Relaxed structures: Pnma SrZnO2(100) on Fd-3m Si(111)

2 cells of SrZnO2(100) on 6 of Si(111), with [010] along [1-21]; the film is strained by +1.8% and −0.2% in the plane and −0.4% along its normal. The learned potential PET-MAD placed the film on the substrate, for up to three pairs of terminations. DFT then relaxed up to 6 Å on each side of the interface, with the rest of the substrate held and the rest of the film rigid, and the same atoms of each slab alone.

The interface (6 H, 56 O, 96 Si, 28 Sr and 28 Zn atoms), relaxed in r2SCAN+rVV10:
214
Lattice="0 6.6516 0 -11.5209 0 0 0 0 60.48" pbc="T T F"
H -11.509 0.006 6.946
H -7.669 0.006 6.946
H -3.829 0.006 6.946
H -9.589 3.332 6.946
H -5.749 3.332 6.946
H -1.909 3.332 6.946
Si -11.512 0.004 8.439
Si -7.672 0.004 8.439
Si -3.832 0.004 8.439
Si -9.592 3.33 8.439
Si -5.752 3.33 8.439
Si -1.911 3.33 8.439
Si -9.593 1.111 9.195
Si -5.753 1.111 9.195
Si -1.913 1.111 9.195
Si -11.513 4.437 9.195
Si -7.673 4.437 9.195
Si -3.833 4.437 9.195
Si -9.591 1.112 11.544
Si -5.751 1.112 11.544
Si -1.911 1.112 11.544
Si -11.512 4.438 11.544
Si -7.671 4.438 11.544
Si -3.831 4.438 11.544
Si -11.511 2.22 12.324
Si -7.671 2.22 12.324
Si -3.831 2.22 12.324
Si -9.591 5.546 12.324
Si -5.751 5.546 12.324
Si -1.911 5.546 12.324
Si -7.681 2.217 14.671
Si -3.84 2.217 14.671
Si 0 2.217 14.671
Si -9.601 5.543 14.671
Si -5.76 5.543 14.671
Si -1.92 5.543 14.671
Si -7.681 0 15.455
Si -3.84 0 15.455
Si 0 0 15.455
Si -9.601 3.326 15.455
Si -5.76 3.326 15.455
Si -1.92 3.326 15.455
Si -7.681 0 17.806
Si -3.84 0 17.806
Si 0 0 17.806
Si -9.601 3.326 17.806
Si -5.76 3.326 17.806
Si -1.92 3.326 17.806
Si -9.601 1.109 18.59
Si -5.76 1.109 18.59
Si -1.92 1.109 18.59
Si -7.681 4.434 18.59
Si -3.84 4.434 18.59
Si 0 4.434 18.59
Si -9.601 1.109 20.942
Si -5.76 1.109 20.942
Si -1.92 1.109 20.942
Si -7.681 4.434 20.942
Si -3.84 4.434 20.942
Si 0 4.434 20.942
Si -7.681 2.217 21.726
Si -3.84 2.217 21.726
Si 0 2.217 21.726
Si -9.601 5.543 21.726
Si -5.76 5.543 21.726
Si -1.92 5.543 21.726
Si -7.681 2.217 24.078
Si -3.84 2.217 24.078
Si 0 2.217 24.078
Si -9.601 5.543 24.078
Si -5.76 5.543 24.078
Si -1.92 5.543 24.078
Si -7.681 0 24.861
Si -3.84 0 24.861
Si 0 0 24.861
Si -9.601 3.326 24.861
Si -5.76 3.326 24.861
Si -1.92 3.326 24.861
Si -7.67 0.027 27.233
Si -9.595 3.346 27.194
Si -5.737 3.329 27.23
Si -1.941 3.307 27.194
Si -0.035 6.635 27.193
Si -3.86 6.633 27.263
Si -9.632 1.121 27.911
Si -0.022 4.411 27.945
Si -1.928 1.094 28.008
Si -7.666 4.448 27.965
Si -5.784 1.149 28.126
Si -3.823 4.411 28.071
Si -1.835 1.015 30.348
Si -9.527 1.116 30.255
Si -0.036 4.363 30.268
Si -7.549 4.505 30.33
Si -3.703 4.307 30.429
Si -7.429 2.187 30.524
Si -5.43 0.989 30.616
Si -9.677 5.519 30.983
Si -11.488 2.18 31.176
Si -1.856 5.492 31.246
Si -5.566 5.401 31.3
Si -3.537 2.188 31.479
O -9.784 5.612 32.6
O -0.042 2.262 32.808
Sr -7.723 0.117 33.024
Zn -2.006 2.107 33.553
Sr -9.413 3.475 33.57
Zn -1.937 5.402 33.62
O -7.73 1.905 34.509
O -7.631 5.138 34.611
O -1.812 0.392 34.74
O -1.82 3.755 34.762
Sr -6.268 3.553 35.82
Zn -8.975 5.328 35.948
Zn -8.973 1.798 35.971
Sr -6.178 0.233 36.125
O -10.051 3.565 36.053
Zn -3.227 0.294 36.168
O -4.311 1.946 36.216
Zn -3.259 3.622 36.2
O -4.312 5.282 36.232
O -10.098 0.241 36.333
Sr -0.526 1.935 36.406
Sr -0.518 5.267 36.474
O -7.595 1.922 37.36
O -7.613 5.242 37.385
O -1.956 0.265 37.749
O -1.955 3.584 37.752
Sr -9.062 3.578 38.685
Sr -9.084 0.25 38.753
Zn -6.303 1.941 38.797
Zn -6.305 5.232 38.798
O -11.047 1.926 38.916
O -11.047 5.251 38.916
O -5.287 0.262 39.039
O -5.287 3.588 39.039
Zn -0.563 0.264 39.217
Zn -0.563 3.59 39.217
Sr -3.302 1.907 39.291
Sr -3.302 5.233 39.291
O -7.773 1.914 40.148
O -7.773 5.24 40.148
O -1.833 0.244 40.695
O -1.833 3.57 40.695
Sr -6.306 0.258 41.552
Zn -9.046 1.896 41.623
Sr -6.306 3.584 41.552
Zn -9.046 5.222 41.623
O -4.32 1.898 41.795
O -4.32 5.223 41.795
O -10.081 0.236 41.93
O -10.081 3.562 41.93
Zn -3.285 0.231 42.101
Zn -3.285 3.557 42.101
Sr -0.545 1.919 42.174
Sr -0.545 5.245 42.174
O -7.595 1.91 43.031
O -7.595 5.236 43.031
O -2.014 0.253 43.578
O -2.014 3.579 43.578
Sr -9.062 0.244 44.434
Sr -9.062 3.57 44.434
Zn -6.324 1.927 44.508
Zn -6.324 5.252 44.508
O -11.047 1.926 44.684
O -11.047 5.251 44.684
O -5.287 0.262 44.807
O -5.287 3.588 44.807
Zn -0.563 0.264 44.986
Zn -0.563 3.59 44.986
Sr -3.302 1.907 45.059
Sr -3.302 5.233 45.059
O -7.773 1.914 45.916
O -7.773 5.24 45.916
O -1.833 0.244 46.463
O -1.833 3.57 46.463
Sr -6.306 0.258 47.32
Sr -6.306 3.584 47.32
Zn -9.046 1.896 47.392
Zn -9.046 5.222 47.392
O -4.32 1.898 47.563
O -4.32 5.223 47.563
O -10.081 0.236 47.698
O -10.081 3.562 47.698
Zn -3.285 0.231 47.869
Sr -0.536 1.906 47.89
Zn -3.285 3.557 47.869
Sr -0.536 5.232 47.89
O -7.576 1.908 48.79
O -7.576 5.234 48.79
O -1.992 0.24 49.295
O -1.992 3.566 49.295
Sr -8.993 0.243 50.171
Sr -8.993 3.568 50.171
Zn -6.311 1.904 50.442
Zn -6.311 5.23 50.442
O -5.185 0.241 50.456
O -5.185 3.567 50.456
Zn -0.604 0.24 50.645
O -11.092 1.903 50.571
Zn -0.604 3.565 50.645
O -11.092 5.229 50.571
Sr -3.332 1.903 50.799
Sr -3.332 5.228 50.799
O -7.884 1.908 51.582
O -7.884 5.234 51.582
O -1.801 0.239 52.216
O -1.801 3.565 52.216
Zn -8.987 1.896 53.033
Zn -8.987 5.221 53.033
Sr -0.373 1.902 53.167
Sr -0.373 5.228 53.167
O -10.005 0.237 53.404
O -10.005 3.563 53.404

The strained slab of Pnma SrZnO2(100) alone (56 O, 28 Sr and 28 Zn atoms), relaxed in r2SCAN+rVV10:
112
Lattice="0 6.6516 0 -11.5209 0 0 0 0 33.6" pbc="T T F"
O -11.301 1.863 6.687
O -11.301 5.189 6.687
Sr -9.408 0.2 6.977
Sr -9.408 3.526 6.976
Zn -0.792 0.2 7.07
Zn -0.792 3.526 7.07
O -7.976 1.863 7.897
O -7.976 5.189 7.897
O -1.893 0.202 8.52
O -1.893 3.527 8.52
Sr -6.449 0.201 9.343
Sr -6.449 3.527 9.342
O -10.216 0.201 9.52
Zn -9.168 1.863 9.481
O -10.216 3.526 9.521
Zn -9.168 5.189 9.481
O -4.593 1.863 9.649
O -4.593 5.189 9.649
Zn -3.469 0.2 9.664
Zn -3.469 3.525 9.664
Sr -0.782 1.864 9.942
Sr -0.782 5.19 9.942
O -7.779 1.865 10.82
O -7.779 5.19 10.82
O -2.212 0.198 11.305
O -2.212 3.524 11.305
Sr -9.246 0.197 12.234
Sr -9.246 3.523 12.234
Zn -6.468 1.867 12.254
Zn -6.468 5.193 12.254
O -11.233 1.868 12.407
O -11.233 5.194 12.407
O -5.472 0.205 12.53
O -5.472 3.53 12.53
Zn -0.748 0.207 12.708
Zn -0.748 3.532 12.708
Sr -3.488 1.849 12.782
Sr -3.488 5.175 12.782
O -7.958 1.856 13.639
O -7.958 5.182 13.639
O -2.019 0.187 14.186
O -2.019 3.513 14.186
Sr -6.492 0.2 15.043
Sr -6.492 3.526 15.043
Zn -9.231 1.838 15.114
Zn -9.231 5.164 15.114
O -4.506 1.84 15.286
O -4.506 5.166 15.286
O -10.266 0.178 15.421
O -10.266 3.504 15.421
Zn -3.47 0.174 15.592
Zn -3.47 3.499 15.592
Sr -0.731 1.861 15.665
Sr -0.731 5.187 15.665
O -7.781 1.853 16.522
O -7.781 5.178 16.522
O -2.199 0.196 17.069
O -2.199 3.521 17.069
Sr -9.247 0.186 17.925
Sr -9.247 3.512 17.925
Zn -6.509 1.869 17.999
Zn -6.509 5.195 17.999
O -11.233 1.868 18.175
O -11.233 5.194 18.175
O -5.472 0.205 18.298
O -5.472 3.53 18.298
Zn -0.748 0.207 18.477
Sr -3.488 1.849 18.55
Zn -0.748 3.532 18.477
Sr -3.488 5.175 18.55
O -7.958 1.856 19.407
O -7.958 5.182 19.407
O -2.019 0.187 19.954
O -2.019 3.513 19.954
Sr -6.492 0.2 20.811
Sr -6.492 3.526 20.811
Zn -9.231 1.838 20.883
Zn -9.231 5.164 20.883
O -4.506 1.84 21.054
O -4.506 5.166 21.054
O -10.266 0.178 21.189
O -10.266 3.504 21.189
Zn -3.47 0.174 21.36
Sr -0.722 1.848 21.381
Zn -3.47 3.499 21.36
Sr -0.722 5.174 21.381
O -7.761 1.85 22.281
O -7.761 5.176 22.281
O -2.177 0.183 22.786
O -2.177 3.509 22.786
Sr -9.178 0.185 23.662
Sr -9.178 3.511 23.662
O -5.37 0.184 23.947
Zn -6.497 1.846 23.933
O -5.37 3.51 23.947
Zn -6.497 5.172 23.933
Zn -0.789 0.182 24.136
O -11.277 1.845 24.061
Zn -0.789 3.508 24.136
O -11.277 5.171 24.061
Sr -3.518 1.845 24.29
Sr -3.518 5.171 24.29
O -8.07 1.851 25.073
O -8.07 5.177 25.073
O -1.987 0.181 25.707
O -1.987 3.507 25.707
Zn -9.173 1.838 26.524
Zn -9.173 5.164 26.524
Sr -0.559 1.845 26.658
Sr -0.559 5.17 26.658
O -10.191 0.179 26.895
O -10.191 3.505 26.895

The interface (6 H, 56 O, 96 Si, 28 Sr and 28 Zn atoms), relaxed in r2SCAN+rVV10:
214
Lattice="0 6.6516 0 -11.5209 0 0 0 0 60.48" pbc="T T F"
H -11.509 0.006 6.775
H -7.669 0.006 6.775
H -3.829 0.006 6.775
H -9.589 3.332 6.775
H -5.749 3.332 6.775
H -1.909 3.332 6.775
Si -11.512 0.004 8.268
Si -7.672 0.004 8.268
Si -3.832 0.004 8.268
Si -9.592 3.33 8.268
Si -5.752 3.33 8.268
Si -1.911 3.33 8.268
Si -9.593 1.111 9.025
Si -5.753 1.111 9.025
Si -1.913 1.111 9.025
Si -11.513 4.437 9.025
Si -7.673 4.437 9.025
Si -3.833 4.437 9.025
Si -9.591 1.112 11.374
Si -5.751 1.112 11.374
Si -1.911 1.112 11.374
Si -11.512 4.438 11.374
Si -7.671 4.438 11.374
Si -3.831 4.438 11.374
Si -11.511 2.22 12.153
Si -7.671 2.22 12.153
Si -3.831 2.22 12.153
Si -9.591 5.546 12.153
Si -5.751 5.546 12.153
Si -1.911 5.546 12.153
Si -7.681 2.217 14.5
Si -3.84 2.217 14.5
Si 0 2.217 14.5
Si -9.601 5.543 14.5
Si -5.76 5.543 14.5
Si -1.92 5.543 14.5
Si -7.681 0 15.284
Si -3.84 0 15.284
Si 0 0 15.284
Si -9.601 3.326 15.284
Si -5.76 3.326 15.284
Si -1.92 3.326 15.284
Si -7.681 0 17.636
Si -3.84 0 17.636
Si 0 0 17.636
Si -9.601 3.326 17.636
Si -5.76 3.326 17.636
Si -1.92 3.326 17.636
Si -9.601 1.109 18.419
Si -5.76 1.109 18.419
Si -1.92 1.109 18.419
Si -7.681 4.434 18.419
Si -3.84 4.434 18.419
Si 0 4.434 18.419
Si -9.601 1.109 20.771
Si -5.76 1.109 20.771
Si -1.92 1.109 20.771
Si -7.681 4.434 20.771
Si -3.84 4.434 20.771
Si 0 4.434 20.771
Si -7.681 2.217 21.555
Si -3.84 2.217 21.555
Si 0 2.217 21.555
Si -9.601 5.543 21.555
Si -5.76 5.543 21.555
Si -1.92 5.543 21.555
Si -7.681 2.217 23.907
Si -3.84 2.217 23.907
Si 0 2.217 23.907
Si -9.601 5.543 23.907
Si -5.76 5.543 23.907
Si -1.92 5.543 23.907
Si -7.681 0 24.691
Si -3.84 0 24.691
Si 0 0 24.691
Si -9.601 3.326 24.691
Si -5.76 3.326 24.691
Si -1.92 3.326 24.691
Si -3.832 0.014 27.049
Si -0.016 0.008 27.041
Si -5.748 3.322 27.041
Si -7.667 6.642 27.034
Si -9.597 3.344 27.057
Si -1.93 3.343 27.059
Si -9.604 1.1 27.762
Si -5.759 1.106 27.819
Si -7.664 4.437 27.841
Si 0.001 4.45 27.844
Si -3.852 4.453 27.838
Si -1.909 1.134 27.861
Si -9.601 1.137 30.135
Si -5.792 1.152 30.159
Si -7.631 4.406 30.23
Si -3.824 4.481 30.183
Si -2.054 1.034 30.267
Si -0.171 4.496 30.256
Si -0.094 2.197 30.512
Si -9.638 5.516 30.573
Si -3.903 2.271 30.95
Si -7.719 2.188 31.015
Si -5.73 5.618 31.037
Si -2.014 5.556 31.251
O -5.68 5.662 32.694
Zn -7.574 1.771 33.294
Zn -6.893 4.338 33.493
O -5.847 2.726 33.728
Sr -3.714 4.224 33.858
Sr -4.126 0.944 34.017
O -8.221 4.348 34.736
O -8.201 0.97 34.793
O -2.673 2.563 35.106
O -2.703 5.945 35.13
Zn -9.771 1.009 35.944
Zn -9.764 4.332 35.929
Sr -7.014 2.665 36.245
O -5.093 0.967 36.347
O -10.814 2.67 36.31
O -5.099 4.326 36.301
O -10.813 5.988 36.325
Sr -7.093 6.006 36.288
Sr -1.31 0.971 36.532
Zn -4.028 2.662 36.561
Sr -1.281 4.308 36.596
Zn -4.029 5.944 36.594
O -8.434 4.326 37.54
O -8.439 1.004 37.558
O -2.788 2.664 38.029
O -2.78 5.978 38.047
Sr -9.897 2.659 38.857
Sr -9.904 5.987 38.867
Zn -7.153 1.004 39.023
Zn -7.155 4.325 39.018
O -0.338 1.002 39.14
O -0.338 4.327 39.14
O -6.098 2.664 39.263
O -6.098 5.99 39.263
Zn -1.374 2.666 39.442
Zn -1.374 5.992 39.442
Sr -4.113 0.983 39.515
Sr -4.113 4.309 39.515
O -8.584 0.99 40.372
O -8.584 4.316 40.372
O -2.644 2.646 40.919
O -2.644 5.972 40.919
Zn -9.857 0.972 41.848
Sr -7.117 2.66 41.776
Zn -9.857 4.298 41.848
Sr -7.117 5.986 41.776
O -5.131 0.974 42.019
O -5.131 4.3 42.019
O -10.892 2.638 42.154
O -10.892 5.964 42.154
Zn -4.096 2.633 42.325
Zn -4.096 5.959 42.325
Sr -1.357 0.995 42.398
Sr -1.357 4.321 42.398
O -8.406 0.986 43.255
O -8.406 4.312 43.255
O -2.825 2.655 43.802
O -2.825 5.981 43.802
Zn -7.135 1.003 44.732
Sr -9.873 2.646 44.659
Zn -7.135 4.328 44.732
Sr -9.873 5.972 44.659
O -0.338 1.002 44.908
O -0.338 4.327 44.908
O -6.098 2.664 45.031
O -6.098 5.99 45.031
Zn -1.374 2.666 45.21
Zn -1.374 5.992 45.21
Sr -4.113 0.983 45.283
Sr -4.113 4.309 45.283
O -8.584 0.99 46.141
O -8.584 4.316 46.141
O -2.644 2.646 46.687
O -2.644 5.972 46.687
Sr -7.117 2.66 47.544
Sr -7.117 5.986 47.544
Zn -9.857 0.972 47.616
Zn -9.857 4.298 47.616
O -5.131 0.974 47.788
O -5.131 4.3 47.788
O -10.892 2.638 47.922
O -10.892 5.964 47.922
Zn -4.096 2.633 48.094
Zn -4.096 5.959 48.094
Sr -1.347 0.98 48.21
Sr -1.347 4.306 48.21
O -8.434 0.985 49.019
O -8.434 4.31 49.019
O -2.789 2.641 49.525
O -2.789 5.967 49.525
Zn -7.185 0.98 50.47
Sr -9.931 2.642 50.509
Zn -7.185 4.306 50.47
Sr -9.931 5.968 50.509
O -0.385 0.979 50.748
O -0.385 4.305 50.748
O -6.13 2.644 50.771
O -6.13 5.969 50.771
Sr -4.116 0.979 50.883
Sr -4.116 4.304 50.883
Zn -1.433 2.64 51.158
Zn -1.433 5.966 51.158
O -8.527 0.979 51.968
O -8.527 4.304 51.968
O -2.965 2.645 52.314
O -2.965 5.97 52.314
Sr -7.216 2.642 53.056
Sr -7.216 5.968 53.056
Zn -4.294 2.64 53.588
Zn -4.294 5.966 53.588
O -5.337 0.979 53.693
O -5.337 4.304 53.693

The strained slab of Pnma SrZnO2(100) alone (56 O, 28 Sr and 28 Zn atoms), relaxed in r2SCAN+rVV10:
112
Lattice="0 6.6516 0 -11.5209 0 0 0 0 33.6" pbc="T T F"
O -5.887 2.675 6.641
O -5.887 6 6.642
Zn -6.933 1.012 6.752
Zn -6.934 4.337 6.752
Sr -4.005 1.011 7.279
Sr -4.005 4.337 7.279
O -8.248 1.014 8.031
O -8.248 4.339 8.031
O -2.694 2.675 8.355
O -2.694 6 8.355
Zn -9.786 1.013 9.188
Zn -9.786 4.338 9.188
O -5.095 1.011 9.537
Sr -7.101 2.676 9.486
O -5.095 4.337 9.537
Sr -7.101 6.002 9.484
O -10.84 2.676 9.59
O -10.84 6.001 9.59
Sr -1.294 1.013 9.834
Sr -1.294 4.338 9.833
Zn -4.039 2.674 9.851
Zn -4.039 6 9.851
O -8.445 1.013 10.813
O -8.445 4.339 10.813
O -2.792 2.671 11.298
O -2.792 5.997 11.298
Sr -9.899 2.673 12.126
Sr -9.899 5.999 12.125
Zn -7.159 1.016 12.278
Zn -7.159 4.342 12.278
O -0.34 1.017 12.408
O -0.34 4.343 12.408
O -6.1 2.679 12.53
O -6.1 6.005 12.53
Zn -1.376 2.681 12.709
Zn -1.376 6.007 12.709
Sr -4.115 0.998 12.782
Sr -4.115 4.324 12.782
O -8.586 1.005 13.64
O -8.586 4.331 13.64
O -2.646 2.661 14.187
O -2.646 5.987 14.187
Sr -7.119 2.675 15.043
Sr -7.119 6.001 15.043
Zn -9.859 0.987 15.115
Zn -9.859 4.313 15.115
O -5.133 0.989 15.287
O -5.133 4.315 15.287
O -10.894 2.653 15.421
O -10.894 5.979 15.421
Zn -4.098 2.648 15.593
Zn -4.098 5.974 15.593
Sr -1.359 1.01 15.666
Sr -1.359 4.336 15.666
O -8.408 1.001 16.523
O -8.408 4.327 16.523
O -2.827 2.67 17.069
O -2.827 5.996 17.069
Sr -9.875 2.661 17.926
Sr -9.875 5.987 17.926
Zn -7.137 1.018 18
Zn -7.137 4.343 18
O -0.34 1.017 18.176
O -0.34 4.343 18.176
O -6.1 2.679 18.298
O -6.1 6.005 18.298
Zn -1.376 2.681 18.477
Zn -1.376 6.007 18.477
Sr -4.115 0.998 18.55
Sr -4.115 4.324 18.55
O -8.586 1.005 19.408
O -8.586 4.331 19.408
O -2.646 2.661 19.955
O -2.646 5.987 19.955
Sr -7.119 2.675 20.811
Sr -7.119 6.001 20.811
Zn -9.859 0.987 20.883
Zn -9.859 4.313 20.883
O -5.133 0.989 21.055
O -5.133 4.315 21.055
O -10.894 2.653 21.189
O -10.894 5.979 21.189
Zn -4.098 2.648 21.361
Zn -4.098 5.974 21.361
Sr -1.349 0.995 21.478
Sr -1.349 4.321 21.478
O -8.436 1 22.287
O -8.436 4.325 22.287
O -2.791 2.656 22.792
O -2.791 5.982 22.792
Zn -7.187 0.995 23.737
Zn -7.187 4.321 23.737
Sr -9.932 2.657 23.776
Sr -9.932 5.983 23.776
O -0.387 0.994 24.015
O -6.132 2.659 24.038
O -0.387 4.32 24.015
O -6.132 5.985 24.038
Sr -4.118 0.994 24.15
Sr -4.118 4.32 24.15
Zn -1.435 2.655 24.425
Zn -1.435 5.981 24.425
O -8.529 0.994 25.236
O -8.529 4.319 25.236
O -2.967 2.66 25.581
O -2.967 5.986 25.581
Sr -7.218 2.657 26.323
Sr -7.218 5.983 26.323
Zn -4.295 2.655 26.856
Zn -4.295 5.981 26.856
O -5.339 0.994 26.96
O -5.339 4.32 26.96
